Relaxed surfaces of Hf2N (R-3m)

Miller indices refer to the conventional cell with roughly a = 3.2 Å, c = 15.5 Å. A slab's termination, or an adsorbate's site, needn't be the most stable one. Unless it was free, the lattice is the bulk crystal's, which may come from another functional.

A (0001) slab (6 Hf and 3 N atoms), relaxed in r2SCAN+rVV10:
9
Lattice="3.2095 0 0 -1.6047 2.7795 0 0 0 27.8191" pbc="T T F"
Hf 0 0 7.513
N 0 1.853 8.718
Hf 1.605 0.927 9.997
Hf 0 1.853 12.661
N 1.605 0.927 13.91
Hf 0 0 15.158
Hf 1.605 0.927 17.822
N 0 0 19.101
Hf 0 1.853 20.306

A (10-14) slab (14 Hf and 7 N atoms), relaxed in r2SCAN+rVV10:
21
Lattice="3.2095 0 0 0 6.3581 0 0 0 28.6075" pbc="T T F"
N 1.605 4.812 7.381
Hf 0 3.284 7.613
Hf 0 6.306 7.638
Hf 1.605 1.582 9.77
Hf 1.605 4.783 9.758
N 0 6.352 9.819
Hf 0 0.084 12.003
N 1.605 1.621 12.041
Hf 0 3.157 12.083
Hf 1.605 1.682 14.289
N 0 3.24 14.304
Hf 1.605 4.798 14.318
Hf 0 3.324 16.524
Hf 0 0.038 16.605
N 1.605 4.859 16.566
N 0 0.128 18.789
Hf 1.605 1.697 18.849
Hf 1.605 4.899 18.837
Hf 0 0.175 20.969
Hf 0 3.197 20.994
N 1.605 1.668 21.227

A (10-17) slab (18 Hf and 9 N atoms), relaxed in r2SCAN+rVV10:
27
Lattice="3.2095 0 0 -1.6047 8.2918 0 0 0 29.6449" pbc="T T F"
Hf 0 7.167 7.59
N 1.605 5.674 7.747
Hf 0 4.296 8.402
Hf 0 1.149 9.213
N 0 7.94 9.547
Hf 1.605 6.358 10.052
Hf 1.605 3.262 10.922
N 0 1.728 11.353
Hf 1.605 0.231 11.699
Hf 0 5.426 12.668
N 1.605 3.902 13.106
Hf 0 2.428 13.45
Hf 1.605 7.608 14.434
N 0 6.118 14.822
Hf 1.605 4.628 15.211
Hf 1.605 1.515 16.195
N 0 0.041 16.539
Hf 0 6.809 16.977
Hf 0 3.712 17.946
N 1.605 2.216 18.292
Hf 0 0.682 18.723
Hf 1.605 5.878 19.592
N 0 4.295 20.098
Hf 1.605 2.795 20.432
Hf 0 7.939 21.242
N 1.605 6.562 21.897
Hf 0 5.069 22.054

A (1 0 -1 10) slab (20 Hf and 10 N atoms), relaxed in r2SCAN+rVV10:
30
Lattice="3.2095 0 0 0 10.6081 0 0 0 28.4522" pbc="T T F"
Hf 0 5.62 7.65
N 1.605 4.176 8.08
Hf 1.605 8.106 8.798
Hf 0 2.948 8.959
N 0 6.742 9.465
Hf 1.605 5.276 10.203
Hf 0 10.579 10.197
N 1.605 9.154 10.725
Hf 0 7.715 11.439
Hf 1.605 2.295 11.589
N 0 0.862 12.261
Hf 1.605 10.063 12.797
Hf 0 4.715 12.911
N 1.605 3.303 13.586
Hf 1.605 7.178 14.195
Hf 0 1.9 14.257
N 0 5.775 14.866
Hf 1.605 4.363 15.541
Hf 0 9.623 15.655
N 1.605 8.217 16.191
Hf 0 6.783 16.863
Hf 1.605 1.364 17.013
N 0 10.533 17.727
Hf 0 3.802 18.25
Hf 1.605 9.107 18.255
N 1.605 2.336 18.987
Hf 1.605 6.13 19.493
Hf 0 0.973 19.654
N 0 4.902 20.372
Hf 1.605 3.458 20.802
